Relaxed surfaces of PrRuSn (Pnma)

Miller indices refer to the conventional cell with roughly a = 7.7 Å, b = 4.9 Å, c = 7.4 Å. A slab's termination, or an adsorbate's site, needn't be the most stable one. Unless it was free, the lattice is the bulk crystal's, which may come from another functional.

A (101) slab (8 Pr, 8 Ru and 8 Sn atoms), relaxed in RPBE:
24
Lattice="4.9208 0 0 0 10.7817 0 0 0 24.6133" pbc="T T F"
Pr 3.691 1.13 7.916
Sn 3.691 8.541 7.939
Pr 1.23 6.162 8.11
Ru 1.23 2.98 8.759
Sn 3.691 4.156 8.995
Ru 1.23 8.909 9.154
Ru 3.691 6.711 9.977
Sn 1.23 0.691 10.108
Ru 3.691 1.882 10.66
Pr 3.691 9.571 11.116
Sn 1.23 7.265 11.265
Pr 1.23 3.854 11.37
Pr 3.691 6.13 13.244
Sn 3.691 2.719 13.349
Pr 1.23 0.413 13.497
Ru 1.23 8.102 13.954
Sn 3.691 9.293 14.505
Ru 1.23 3.273 14.636
Ru 3.691 1.075 15.459
Sn 1.23 5.828 15.618
Ru 3.691 7.004 15.854
Pr 3.691 3.822 16.503
Sn 1.23 1.443 16.674
Pr 1.23 8.854 16.697

A (101) slab with N added as an adsorbate (1 N, 16 Pr, 16 Ru and 16 Sn atoms), relaxed in RPBE with the first 28 atoms held:
49
Lattice="9.8415 0 0 0 10.7817 0 0 0 24.6133" pbc="T T F"
Pr 3.691 1.13 6.666
Pr 8.611 1.13 6.666
Sn 3.691 8.541 6.689
Sn 8.611 8.541 6.689
Pr 1.23 6.162 6.86
Pr 6.151 6.162 6.86
Ru 1.23 2.98 7.509
Ru 6.151 2.98 7.509
Sn 3.691 4.156 7.745
Sn 8.611 4.156 7.745
Ru 1.23 8.909 7.904
Ru 6.151 8.909 7.904
Ru 3.691 6.711 8.727
Ru 8.611 6.711 8.727
Sn 1.23 0.691 8.858
Sn 6.151 0.691 8.858
Ru 3.691 1.882 9.41
Ru 8.611 1.882 9.41
Pr 3.691 9.571 9.866
Pr 8.611 9.571 9.866
Sn 1.23 7.265 10.015
Sn 6.151 7.265 10.015
Pr 1.23 3.854 10.12
Pr 6.151 3.854 10.12
Pr 3.691 6.13 11.994
Pr 8.611 6.13 11.994
Sn 3.691 2.719 12.099
Sn 8.611 2.719 12.099
Pr 1.221 0.479 12.28
Pr 6.16 0.479 12.28
Ru 1.211 8.183 12.678
Ru 6.17 8.183 12.678
Sn 3.691 9.241 13.064
Sn 8.611 9.361 13.334
Ru 1.268 3.353 13.353
Ru 6.113 3.353 13.353
Ru 8.611 1.16 14.243
Ru 3.691 0.909 14.434
Sn 1.224 5.952 14.359
Sn 6.157 5.952 14.359
Ru 3.691 7.022 14.562
Ru 8.611 7.038 14.581
Pr 3.691 3.949 15.229
Pr 8.611 4.003 15.233
N 3.691 9.964 15.406
Sn 1.155 1.682 15.477
Sn 6.226 1.682 15.477
Pr 1.499 9.143 15.511
Pr 5.882 9.143 15.511

A (101) slab with N added as an adsorbate (1 N, 16 Pr, 16 Ru and 16 Sn atoms), relaxed in RPBE with the first 28 atoms held:
49
Lattice="9.8415 0 0 0 10.7817 0 0 0 24.6133" pbc="T T F"
Pr 3.691 1.13 6.666
Pr 8.611 1.13 6.666
Sn 3.691 8.541 6.689
Sn 8.611 8.541 6.689
Pr 1.23 6.162 6.86
Pr 6.151 6.162 6.86
Ru 1.23 2.98 7.509
Ru 6.151 2.98 7.509
Sn 3.691 4.156 7.745
Sn 8.611 4.156 7.745
Ru 1.23 8.909 7.904
Ru 6.151 8.909 7.904
Ru 3.691 6.711 8.727
Ru 8.611 6.711 8.727
Sn 1.23 0.691 8.858
Sn 6.151 0.691 8.858
Ru 3.691 1.882 9.41
Ru 8.611 1.882 9.41
Pr 3.691 9.571 9.866
Pr 8.611 9.571 9.866
Sn 1.23 7.265 10.015
Sn 6.151 7.265 10.015
Pr 1.23 3.854 10.12
Pr 6.151 3.854 10.12
Pr 3.691 6.13 11.994
Pr 8.611 6.13 11.994
Sn 3.691 2.719 12.099
Sn 8.611 2.719 12.099
Pr 1.209 0.387 12.278
Pr 6.172 0.387 12.278
Ru 1.25 8.071 12.71
Ru 6.131 8.071 12.71
Sn 3.691 9.267 13.19
Ru 1.231 3.265 13.384
Ru 6.15 3.265 13.384
Sn 8.611 9.275 13.415
Ru 3.691 1.043 14.19
Ru 8.611 1.103 14.226
Sn 1.238 5.848 14.317
Sn 6.143 5.848 14.317
Ru 8.611 6.944 14.628
Ru 3.691 7.019 14.759
Pr 3.691 3.863 15.237
Pr 8.611 3.879 15.223
Sn 1.238 1.466 15.42
Sn 6.143 1.466 15.42
Pr 1.488 8.967 15.693
Pr 5.893 8.967 15.692
N 3.691 8.289 16.184

A (101) slab (16 Pr, 16 Ru and 16 Sn atoms), relaxed in RPBE with the first 28 atoms held:
48
Lattice="9.8415 0 0 0 10.7817 0 0 0 24.6133" pbc="T T F"
Pr 3.691 1.13 6.666
Pr 8.611 1.13 6.666
Sn 3.691 8.541 6.689
Sn 8.611 8.541 6.689
Pr 1.23 6.162 6.86
Pr 6.151 6.162 6.86
Ru 1.23 2.98 7.509
Ru 6.151 2.98 7.509
Sn 3.691 4.156 7.745
Sn 8.611 4.156 7.745
Ru 1.23 8.909 7.904
Ru 6.151 8.909 7.904
Ru 3.691 6.711 8.727
Ru 8.611 6.711 8.727
Sn 1.23 0.691 8.858
Sn 6.151 0.691 8.858
Ru 3.691 1.882 9.41
Ru 8.611 1.882 9.41
Pr 3.691 9.571 9.866
Pr 8.611 9.571 9.866
Sn 1.23 7.265 10.015
Sn 6.151 7.265 10.015
Pr 1.23 3.854 10.12
Pr 6.151 3.854 10.12
Pr 3.691 6.13 11.994
Pr 8.611 6.13 11.994
Sn 3.691 2.719 12.099
Sn 8.611 2.719 12.099
Pr 1.231 0.412 12.248
Pr 6.151 0.412 12.248
Ru 1.23 8.101 12.703
Ru 6.151 8.101 12.703
Sn 3.691 9.29 13.253
Sn 8.611 9.289 13.257
Ru 1.232 3.273 13.387
Ru 6.149 3.273 13.387
Ru 3.691 1.073 14.209
Ru 8.611 1.073 14.209
Sn 1.231 5.827 14.37
Sn 6.151 5.827 14.37
Ru 3.691 6.999 14.603
Ru 8.611 6.994 14.6
Pr 3.691 3.819 15.257
Pr 8.611 3.82 15.256
Sn 1.23 1.443 15.426
Sn 6.151 1.443 15.426
Pr 1.233 8.855 15.445
Pr 6.148 8.855 15.445
